Relaxed structures from a DFT study of Al on Ag's site at the intrinsic stacking fault on (111) in Ag (Fm-3m)

They can include metastable forms, forms that only their symmetry keeps from distorting, and reference structures, such as a clean host or a free molecule. Many lattices were held, and may come from another functional. Learned potentials proposed many of the starting structures, and made any amorphous part.

The perfect crystal (Ag), relaxed in r2SCAN with the lattice free:
{"group": "Fm-3m", "cell": {"a": 4.106}, "sites": [["Ag", "4a", 0, 0, 0]]}

A periodic cell with the fault and no guest (Ag), relaxed in r2SCAN:
{"group": "P-3m1", "cell": {"a": 2.904, "c": 26.105}, "sites": [["Ag", "1b", 0, 0, 0.5], ["Ag", "2c", 0, 0, 0.2274], ["Ag", "2d", "1/3", "2/3", 0.0456], ["Ag", "2d", "1/3", "2/3", 0.3183], ["Ag", "2d", "1/3", "2/3", 0.5909], ["Ag", "2d", "1/3", "2/3", 0.8634]]}

A periodic cell with the fault and a point defect at one site (131 Ag and 1 Al atoms), relaxed in r2SCAN:
132
Lattice="8.7106 -5.0291 0 0 10.0582 0 0 0 26.1051" pbc="T T T"
Ag 5.808 -3.353 2.361
Ag 1.452 -0.838 2.36
Ag 4.355 -0.838 2.362
Ag 7.259 -0.839 2.361
Ag 0 1.676 2.36
Ag 2.903 1.676 2.36
Ag 5.807 1.676 2.361
Ag 1.452 4.191 2.362
Ag 4.355 4.191 2.361
Ag 7.259 4.191 2.362
Ag 0 6.706 2.361
Ag 2.904 6.706 2.361
Ag 7.26 -4.191 4.735
Ag 2.903 -1.675 4.735
Ag 5.809 -1.677 4.735
Ag 1.452 0.838 4.732
Ag 4.354 0.838 4.735
Ag 7.259 0.838 4.732
Ag 0 3.352 4.735
Ag 2.903 3.352 4.735
Ag 5.805 3.352 4.735
Ag 1.452 5.869 4.735
Ag 4.355 5.867 4.732
Ag 0.001 8.383 4.735
Ag 4.356 -2.516 7.103
Ag 7.264 -2.517 7.114
Ag 0.002 0.001 7.112
Ag 2.901 0.001 7.112
Ag 5.808 0 7.103
Ag 1.452 2.512 7.112
Ag 4.35 2.512 7.114
Ag 7.258 2.513 7.103
Ag -0.001 5.03 7.103
Ag 2.904 5.03 7.103
Ag 5.806 5.029 7.103
Ag 1.452 7.549 7.114
Ag 5.811 -3.356 9.477
Ag 1.452 -0.82 9.507
Ag 4.365 -0.844 9.469
Ag 7.263 -0.84 9.477
Ag 0.016 1.667 9.507
Ag 2.887 1.667 9.507
Ag 5.804 1.673 9.477
Ag 1.452 4.202 9.469
Ag 4.351 4.189 9.477
Ag 7.249 4.185 9.469
Ag -0.001 6.71 9.477
Ag 2.904 6.71 9.477
Ag 7.288 -4.196 11.851
Ag 5.811 -1.679 11.85
Ag 2.893 -1.649 11.851
Al 1.452 0.838 11.854
Ag 4.326 0.833 11.851
Ag 7.259 0.838 11.85
Ag 0.019 3.33 11.851
Ag 2.885 3.33 11.851
Ag 5.803 3.35 11.85
Ag 1.452 5.872 11.85
Ag 4.355 5.867 11.85
Ag 0.01 8.409 11.851
Ag 5.81 -3.354 14.228
Ag 1.452 -0.822 14.201
Ag 4.364 -0.843 14.236
Ag 7.262 -0.84 14.228
Ag 0.014 1.668 14.201
Ag 2.889 1.668 14.201
Ag 5.804 1.675 14.228
Ag 1.452 4.201 14.236
Ag 4.353 4.189 14.228
Ag 7.25 4.186 14.236
Ag 0 6.709 14.228
Ag 2.903 6.709 14.228
Ag 7.262 -4.189 16.598
Ag 2.9 -1.674 16.598
Ag 5.809 -1.677 16.606
Ag 1.452 0.838 16.599
Ag 4.352 0.84 16.598
Ag 7.259 0.838 16.605
Ag 0 3.349 16.598
Ag 2.903 3.349 16.598
Ag 5.805 3.352 16.606
Ag 1.452 5.869 16.606
Ag 4.355 5.867 16.605
Ag 0.003 8.384 16.598
Ag 4.354 -2.514 18.974
Ag 7.26 -2.515 18.975
Ag 0 0 18.974
Ag 2.903 0 18.974
Ag 5.806 0.001 18.974
Ag 1.452 2.514 18.974
Ag 4.354 2.514 18.975
Ag 7.26 2.515 18.974
Ag 0 5.028 18.974
Ag 2.904 5.028 18.974
Ag 5.808 5.03 18.974
Ag 1.452 7.545 18.975
Ag 5.807 -3.353 21.347
Ag 1.452 -0.838 21.349
Ag 4.355 -0.838 21.348
Ag 7.259 -0.838 21.347
Ag 0 1.676 21.349
Ag 2.903 1.676 21.349
Ag 5.807 1.676 21.347
Ag 1.452 4.19 21.348
Ag 4.355 4.191 21.347
Ag 7.26 4.191 21.348
Ag 0 6.706 21.347
Ag 2.903 6.706 21.347
Ag 7.259 -4.191 23.72
Ag 2.903 -1.677 23.72
Ag 5.807 -1.676 23.72
Ag 1.452 0.838 23.721
Ag 4.355 0.838 23.72
Ag 7.259 0.838 23.719
Ag 0 3.353 23.72
Ag 2.904 3.353 23.72
Ag 5.807 3.353 23.72
Ag 1.452 5.867 23.72
Ag 4.355 5.867 23.719
Ag 0 8.382 23.72
Ag 4.355 -2.514 26.093
Ag 7.259 -2.515 26.093
Ag 0 0 26.093
Ag 2.904 0 26.093
Ag 5.807 0 26.093
Ag 1.452 2.515 26.093
Ag 4.355 2.514 26.093
Ag 7.259 2.515 26.093
Ag 0 5.029 26.093
Ag 2.903 5.029 26.093
Ag 5.807 5.029 26.093
Ag 1.452 7.544 26.093

A periodic cell with the fault and a point defect at one site (131 Ag and 1 Al atoms), relaxed in r2SCAN:
132
Lattice="8.7106 -5.0291 0 0 10.0582 0 0 0 26.1051" pbc="T T T"
Ag 5.807 -3.353 2.361
Ag 1.452 -0.838 2.362
Ag 4.355 -0.838 2.362
Ag 7.26 -0.839 2.364
Ag 0.001 1.676 2.362
Ag 2.904 1.676 2.358
Ag 5.806 1.676 2.362
Ag 1.452 4.19 2.362
Ag 4.355 4.19 2.362
Ag 7.258 4.19 2.364
Ag 0 6.705 2.361
Ag 2.904 6.707 2.364
Ag 7.257 -4.191 4.732
Ag 2.904 -1.67 4.74
Ag 5.808 -1.678 4.732
Ag 1.454 0.839 4.736
Ag 4.353 0.839 4.736
Ag 7.26 0.838 4.732
Ag 0.005 3.35 4.74
Ag 5.802 3.35 4.74
Ag 2.904 3.35 4.736
Ag 1.451 5.868 4.732
Ag 4.356 5.868 4.732
Ag 0 8.38 4.732
Ag 4.355 -2.51 7.106
Ag 7.263 -2.517 7.106
Ag 2.904 0.018 7.13
Ag 5.816 -0.005 7.095
Ag 1.468 2.505 7.13
Ag 4.339 2.505 7.13
Ag 7.255 2.512 7.106
Ag 0.004 5.027 7.106
Ag 2.904 5.039 7.095
Ag 5.803 5.027 7.106
Ag 8.702 5.024 7.095
Ag 1.452 7.549 7.106
Ag 5.807 -3.353 9.474
Ag 1.466 -0.813 9.475
Ag 4.341 -0.813 9.475
Ag 7.259 -0.838 9.474
Ag 0.029 1.676 9.475
Al 2.904 1.676 9.477
Ag 5.778 1.676 9.475
Ag 1.467 4.166 9.475
Ag 4.34 4.166 9.475
Ag 7.259 4.191 9.474
Ag 0 6.705 9.474
Ag 2.904 6.706 9.474
Ag 7.263 -4.19 11.847
Ag 5.804 -1.674 11.847
Ag 1.467 0.847 11.825
Ag 4.34 0.847 11.825
Ag 7.255 0.84 11.847
Ag 2.904 3.335 11.825
Ag 1.453 5.863 11.847
Ag 4.355 5.863 11.847
Ag 0.003 8.384 11.847
Ag 8.703 -1.672 11.857
Ag 5.815 3.357 11.857
Ag 2.904 8.373 11.857
Ag 5.807 -3.353 14.228
Ag 1.451 -0.834 14.223
Ag 4.356 -0.834 14.223
Ag 7.258 -0.838 14.23
Ag 0.003 1.674 14.223
Ag 2.904 1.676 14.227
Ag 5.804 1.674 14.223
Ag 1.455 4.189 14.223
Ag 4.352 4.189 14.223
Ag 7.26 4.192 14.23
Ag 0 6.705 14.228
Ag 2.904 6.704 14.23
Ag 7.259 -4.19 16.603
Ag 2.904 -1.676 16.601
Ag 5.806 -1.676 16.603
Ag 1.452 0.838 16.604
Ag 4.355 0.838 16.604
Ag 7.258 0.839 16.603
Ag 0 3.352 16.601
Ag 2.904 3.353 16.604
Ag 5.807 3.352 16.601
Ag 1.451 5.866 16.603
Ag 4.356 5.866 16.603
Ag 0.001 8.382 16.603
Ag 4.355 -2.514 18.976
Ag 7.259 -2.515 18.976
Ag 0 0 18.976
Ag 2.904 0 18.977
Ag 5.807 0 18.976
Ag 1.452 2.515 18.977
Ag 4.355 2.515 18.977
Ag 7.258 2.515 18.976
Ag 0 5.029 18.976
Ag 2.904 5.029 18.976
Ag 5.807 5.029 18.976
Ag 1.452 7.544 18.976
Ag 5.807 -3.353 21.348
Ag 1.452 -0.838 21.35
Ag 4.355 -0.838 21.35
Ag 7.259 -0.838 21.349
Ag 0 1.676 21.35
Ag 2.904 1.676 21.349
Ag 5.807 1.676 21.35
Ag 1.452 4.191 21.35
Ag 4.355 4.191 21.35
Ag 7.259 4.191 21.349
Ag 0 6.705 21.348
Ag 2.904 6.705 21.349
Ag 7.259 -4.191 23.722
Ag 2.904 -1.676 23.722
Ag 5.807 -1.676 23.722
Ag 1.452 0.838 23.722
Ag 4.355 0.838 23.722
Ag 7.259 0.838 23.722
Ag 0 3.353 23.722
Ag 2.904 3.353 23.722
Ag 5.807 3.353 23.722
Ag 1.452 5.867 23.722
Ag 4.356 5.867 23.722
Ag 0 8.382 23.722
Ag 4.355 -2.514 26.095
Ag 7.259 -2.515 26.095
Ag 0 0 26.095
Ag 2.904 0 26.094
Ag 5.807 0 26.095
Ag 1.451 2.515 26.094
Ag 4.356 2.515 26.094
Ag 7.258 2.515 26.095
Ag 0 5.029 26.095
Ag 2.904 5.029 26.095
Ag 5.807 5.029 26.095
Ag 1.452 7.544 26.095

A periodic cell with the fault and a point defect at one site (131 Ag and 1 Al atoms), relaxed in r2SCAN:
132
Lattice="8.7106 -5.0291 0 0 10.0582 0 0 0 26.1051" pbc="T T T"
Ag 5.812 -3.356 2.369
Ag 1.45 -0.837 2.364
Ag 4.357 -0.838 2.36
Ag 7.258 -0.837 2.36
Ag 0 1.674 2.364
Ag 2.898 1.673 2.369
Ag 5.807 1.675 2.36
Ag 1.453 4.192 2.36
Ag 4.354 4.191 2.36
Ag 7.261 4.192 2.364
Ag 0 6.711 2.369
Ag 2.904 6.704 2.36
Ag 2.912 -1.681 4.723
Ag 5.811 -1.679 4.734
Ag 4.351 0.836 4.734
Ag 7.259 0.843 4.734
Ag 5.799 3.348 4.723
Ag 0 3.363 4.723
Ag 2.899 3.35 4.734
Ag 1.452 5.872 4.734
Ag 4.36 5.865 4.734
Ag 7.275 -4.2 4.757
Ag 1.436 0.829 4.757
Ag 0 8.4 4.757
Ag 4.355 -2.515 7.103
Ag 7.274 -2.54 7.103
Al 0 0 7.103
Ag 2.874 0 7.103
Ag 5.807 0 7.103
Ag 1.437 2.489 7.103
Ag 4.355 2.515 7.103
Ag 7.274 2.54 7.103
Ag 0 5.029 7.103
Ag 2.904 5.029 7.103
Ag 5.837 5.029 7.103
Ag 1.437 7.569 7.103
Ag 1.436 -0.829 9.448
Ag 0 1.658 9.448
Ag 7.275 4.2 9.448
Ag 5.799 -3.348 9.482
Ag 4.351 -0.836 9.471
Ag 7.259 -0.843 9.471
Ag 2.912 1.681 9.482
Ag 5.811 1.679 9.471
Ag 1.452 4.186 9.471
Ag 4.36 4.193 9.471
Ag 0 6.696 9.482
Ag 2.899 6.708 9.471
Ag 7.261 -4.192 11.845
Ag 2.899 -1.674 11.841
Ag 5.806 -1.675 11.849
Ag 1.45 0.837 11.845
Ag 4.357 0.838 11.849
Ag 7.258 0.837 11.849
Ag 0 3.347 11.841
Ag 2.904 3.354 11.849
Ag 5.812 3.356 11.841
Ag 1.453 5.866 11.849
Ag 4.354 5.867 11.849
Ag 0 8.384 11.845
Ag 5.808 -3.353 14.227
Ag 1.452 -0.838 14.228
Ag 4.355 -0.838 14.227
Ag 7.259 -0.839 14.227
Ag 0 1.676 14.228
Ag 2.903 1.676 14.227
Ag 5.807 1.677 14.227
Ag 1.451 4.19 14.227
Ag 4.356 4.191 14.227
Ag 7.259 4.191 14.228
Ag 0 6.706 14.227
Ag 2.903 6.706 14.227
Ag 7.259 -4.191 16.605
Ag 2.903 -1.676 16.604
Ag 5.807 -1.676 16.604
Ag 1.452 0.838 16.605
Ag 4.355 0.838 16.604
Ag 7.259 0.839 16.604
Ag 0 3.352 16.604
Ag 2.903 3.353 16.604
Ag 5.807 3.353 16.604
Ag 1.452 5.868 16.604
Ag 4.356 5.867 16.604
Ag 0 8.382 16.605
Ag 4.355 -2.515 18.977
Ag 7.259 -2.515 18.978
Ag 0 0 18.978
Ag 2.903 0 18.978
Ag 5.807 0 18.976
Ag 1.451 2.515 18.978
Ag 4.355 2.514 18.977
Ag 7.259 2.515 18.978
Ag 0 5.029 18.977
Ag 2.904 5.029 18.976
Ag 5.807 5.029 18.978
Ag 1.452 7.544 18.978
Ag 5.807 -3.353 21.35
Ag 1.452 -0.838 21.351
Ag 4.355 -0.838 21.351
Ag 7.259 -0.838 21.351
Ag 0 1.676 21.351
Ag 2.903 1.676 21.35
Ag 5.807 1.676 21.351
Ag 1.452 4.191 21.351
Ag 4.355 4.191 21.351
Ag 7.259 4.191 21.351
Ag 0 6.706 21.35
Ag 2.903 6.705 21.351
Ag 7.259 -4.191 23.722
Ag 2.904 -1.676 23.723
Ag 5.807 -1.677 23.724
Ag 1.452 0.838 23.722
Ag 4.355 0.838 23.724
Ag 7.259 0.839 23.724
Ag 0 3.353 23.723
Ag 2.903 3.352 23.724
Ag 5.807 3.353 23.723
Ag 1.452 5.868 23.724
Ag 4.356 5.867 23.724
Ag 0 8.381 23.722
Ag 4.356 -2.515 26.097
Ag 7.259 -2.515 26.096
Ag 0 0 26.092
Ag 2.903 0 26.096
Ag 5.807 0 26.095
Ag 1.452 2.514 26.096
Ag 4.354 2.514 26.097
Ag 7.259 2.515 26.096
Ag 0 5.03 26.097
Ag 2.904 5.029 26.095
Ag 5.808 5.029 26.096
Ag 1.451 7.544 26.096

A periodic cell with the fault and a point defect at one site (131 Ag and 1 Al atoms), relaxed in r2SCAN:
132
Lattice="8.7106 -5.0291 0 0 10.0582 0 0 0 26.1051" pbc="T T T"
Ag 2.904 0.019 0.015
Ag 1.468 2.505 0.015
Ag 4.339 2.505 0.015
Ag 5.807 -3.353 2.359
Ag 1.467 -0.812 2.359
Ag 4.34 -0.812 2.359
Ag 7.259 -0.838 2.359
Ag 0.03 1.676 2.359
Al 2.904 1.676 2.36
Ag 5.777 1.676 2.359
Ag 1.467 4.165 2.359
Ag 4.34 4.165 2.359
Ag 7.259 4.191 2.359
Ag 0 6.705 2.359
Ag 2.904 6.705 2.359
Ag 7.263 -4.188 4.727
Ag 5.803 -1.674 4.727
Ag 8.702 -1.671 4.738
Ag 1.468 0.847 4.704
Ag 4.339 0.847 4.704
Ag 7.255 0.841 4.727
Ag 2.904 3.334 4.704
Ag 5.816 3.358 4.738
Ag 1.452 5.862 4.727
Ag 4.355 5.862 4.727
Ag 0.004 8.384 4.727
Ag 2.904 8.372 4.738
Ag 4.356 -2.516 7.101
Ag 7.257 -2.515 7.101
Ag 0.005 0.003 7.093
Ag 2.904 0.002 7.097
Ag 5.802 0.003 7.093
Ag 1.454 2.513 7.097
Ag 4.353 2.513 7.097
Ag 7.26 2.514 7.101
Ag 0 5.031 7.101
Ag 2.904 5.023 7.093
Ag 5.808 5.031 7.101
Ag 1.451 7.543 7.101
Ag 5.807 -3.353 9.472
Ag 1.452 -0.838 9.471
Ag 4.355 -0.838 9.471
Ag 7.258 -0.838 9.47
Ag 0.001 1.676 9.471
Ag 2.904 1.676 9.475
Ag 5.806 1.676 9.471
Ag 1.452 4.19 9.471
Ag 4.355 4.19 9.471
Ag 7.26 4.192 9.47
Ag 0 6.705 9.472
Ag 2.904 6.704 9.47
Ag 7.26 -4.191 11.847
Ag 2.904 -1.676 11.848
Ag 5.807 -1.676 11.847
Ag 1.452 0.838 11.849
Ag 4.356 0.838 11.849
Ag 7.258 0.838 11.847
Ag 0 3.353 11.848
Ag 2.904 3.353 11.849
Ag 5.807 3.353 11.848
Ag 1.452 5.867 11.847
Ag 4.355 5.867 11.847
Ag 0.001 8.382 11.847
Ag 5.807 -3.353 14.228
Ag 1.452 -0.838 14.23
Ag 4.355 -0.838 14.23
Ag 7.259 -0.838 14.229
Ag 0 1.676 14.23
Ag 2.904 1.676 14.229
Ag 5.807 1.676 14.23
Ag 1.452 4.191 14.23
Ag 4.355 4.191 14.23
Ag 7.259 4.191 14.229
Ag 0 6.705 14.228
Ag 2.904 6.705 14.229
Ag 7.259 -4.191 16.607
Ag 2.904 -1.676 16.607
Ag 5.807 -1.676 16.607
Ag 1.452 0.838 16.607
Ag 4.355 0.838 16.607
Ag 7.259 0.838 16.607
Ag 0 3.353 16.607
Ag 2.904 3.352 16.607
Ag 5.807 3.353 16.607
Ag 1.452 5.867 16.607
Ag 4.355 5.867 16.607
Ag 0 8.382 16.607
Ag 4.355 -2.514 18.981
Ag 7.259 -2.515 18.981
Ag 0 0 18.98
Ag 2.904 0 18.979
Ag 5.807 0 18.98
Ag 1.451 2.515 18.979
Ag 4.356 2.515 18.979
Ag 7.258 2.515 18.981
Ag 0 5.029 18.981
Ag 2.904 5.029 18.98
Ag 5.807 5.029 18.981
Ag 1.452 7.544 18.981
Ag 2.904 1.676 21.35
Ag 5.807 -3.353 21.353
Ag 1.452 -0.838 21.354
Ag 4.355 -0.838 21.354
Ag 7.26 -0.839 21.355
Ag 0.001 1.677 21.354
Ag 5.807 1.677 21.354
Ag 1.452 4.19 21.354
Ag 4.355 4.19 21.354
Ag 7.258 4.19 21.355
Ag 0 6.705 21.353
Ag 2.904 6.707 21.355
Ag 7.257 -4.191 23.723
Ag 2.904 -1.671 23.731
Ag 5.808 -1.678 23.723
Ag 1.454 0.839 23.727
Ag 4.353 0.839 23.727
Ag 7.26 0.838 23.723
Ag 0.005 3.35 23.731
Ag 5.802 3.35 23.731
Ag 2.904 3.35 23.727
Ag 1.451 5.868 23.723
Ag 4.356 5.868 23.723
Ag -0.001 8.38 23.723
Ag 4.355 -2.51 26.096
Ag 7.263 -2.517 26.096
Ag 5.816 -0.005 26.086
Ag 7.255 2.512 26.096
Ag 0.004 5.027 26.096
Ag 2.904 5.039 26.086
Ag 5.803 5.027 26.096
Ag 8.702 5.024 26.086
Ag 1.452 7.549 26.096

A periodic cell with the fault and a point defect at one site (131 Ag and 1 Al atoms), relaxed in r2SCAN:
132
Lattice="8.7106 -5.0291 0 0 10.0582 0 0 0 26.1051" pbc="T T T"
Ag 1.436 -0.829 2.332
Ag 0 1.658 2.332
Ag 7.275 4.2 2.332
Ag 5.798 -3.348 2.366
Ag 4.351 -0.836 2.355
Ag 7.259 -0.843 2.355
Ag 2.912 1.681 2.366
Ag 5.811 1.679 2.355
Ag 1.452 4.186 2.355
Ag 4.36 4.193 2.355
Ag 0 6.695 2.366
Ag 2.899 6.708 2.355
Ag 7.261 -4.192 4.725
Ag 2.899 -1.673 4.72
Ag 5.807 -1.675 4.729
Ag 1.45 0.837 4.725
Ag 4.357 0.838 4.729
Ag 7.258 0.837 4.729
Ag 0 3.347 4.72
Ag 2.904 3.354 4.729
Ag 5.812 3.356 4.72
Ag 1.453 5.866 4.729
Ag 4.354 5.867 4.729
Ag 0 8.384 4.725
Ag 4.354 -2.514 7.097
Ag 7.259 -2.515 7.098
Ag 0 0 7.103
Ag 2.903 0 7.098
Ag 5.807 0 7.1
Ag 1.451 2.514 7.098
Ag 4.356 2.515 7.097
Ag 7.259 2.515 7.098
Ag 0 5.028 7.097
Ag 2.904 5.029 7.1
Ag 5.808 5.029 7.098
Ag 1.452 7.544 7.098
Ag 5.807 -3.353 9.472
Ag 1.452 -0.838 9.473
Ag 4.355 -0.838 9.472
Ag 7.259 -0.839 9.472
Ag 0 1.677 9.473
Ag 2.904 1.676 9.472
Ag 5.807 1.677 9.472
Ag 1.452 4.19 9.472
Ag 4.356 4.191 9.472
Ag 7.259 4.191 9.473
Ag 0 6.705 9.472
Ag 2.903 6.706 9.472
Ag 7.259 -4.191 11.849
Ag 5.807 -1.676 11.849
Ag 1.452 0.838 11.849
Ag 4.355 0.838 11.849
Ag 7.259 0.838 11.849
Ag 2.903 3.353 11.849
Ag 1.452 5.867 11.849
Ag 4.355 5.867 11.849
Ag 0 8.382 11.849
Ag 2.903 -1.676 11.85
Ag 0 3.352 11.85
Ag 5.808 3.353 11.85
Ag 5.808 -3.353 14.231
Ag 1.452 -0.838 14.231
Ag 4.355 -0.838 14.231
Ag 7.259 -0.838 14.231
Ag 0 1.676 14.231
Ag 2.903 1.676 14.231
Ag 5.807 1.676 14.231
Ag 1.452 4.191 14.231
Ag 4.355 4.191 14.231
Ag 7.259 4.191 14.231
Ag 0 6.706 14.231
Ag 2.903 6.705 14.231
Ag 7.259 -4.191 16.607
Ag 2.904 -1.676 16.608
Ag 5.807 -1.677 16.609
Ag 1.452 0.838 16.607
Ag 4.355 0.838 16.609
Ag 7.259 0.839 16.609
Ag 0 3.353 16.608
Ag 2.903 3.352 16.609
Ag 5.807 3.353 16.608
Ag 1.452 5.868 16.609
Ag 4.356 5.867 16.609
Ag 0 8.381 16.607
Ag 4.356 -2.515 18.983
Ag 7.259 -2.515 18.982
Ag 0 0 18.978
Ag 2.903 0 18.982
Ag 5.807 0 18.981
Ag 1.452 2.514 18.982
Ag 4.354 2.514 18.983
Ag 7.259 2.515 18.982
Ag 0 5.03 18.983
Ag 2.904 5.029 18.981
Ag 5.808 5.029 18.982
Ag 1.451 7.544 18.982
Ag 5.812 -3.356 21.36
Ag 1.45 -0.837 21.356
Ag 4.357 -0.838 21.352
Ag 7.258 -0.837 21.352
Ag 0 1.674 21.356
Ag 2.899 1.673 21.36
Ag 5.807 1.675 21.352
Ag 1.453 4.192 21.352
Ag 4.354 4.191 21.352
Ag 7.261 4.192 21.356
Ag 0 6.711 21.36
Ag 2.904 6.704 21.352
Ag 7.275 -4.2 23.748
Ag 2.912 -1.681 23.714
Ag 5.811 -1.679 23.725
Ag 1.436 0.829 23.748
Ag 4.351 0.836 23.725
Ag 7.259 0.843 23.725
Ag 5.798 3.348 23.714
Ag 0 3.363 23.714
Ag 2.899 3.35 23.725
Ag 1.452 5.872 23.725
Ag 4.36 5.865 23.725
Ag 0 8.4 23.748
Ag 4.355 -2.515 26.093
Ag 7.274 -2.54 26.093
Al 0 0 26.093
Ag 2.874 0 26.093
Ag 5.807 0 26.093
Ag 1.437 2.489 26.093
Ag 4.355 2.515 26.093
Ag 7.274 2.54 26.093
Ag 0 5.029 26.093
Ag 2.904 5.029 26.093
Ag 5.837 5.029 26.093
Ag 1.437 7.57 26.093
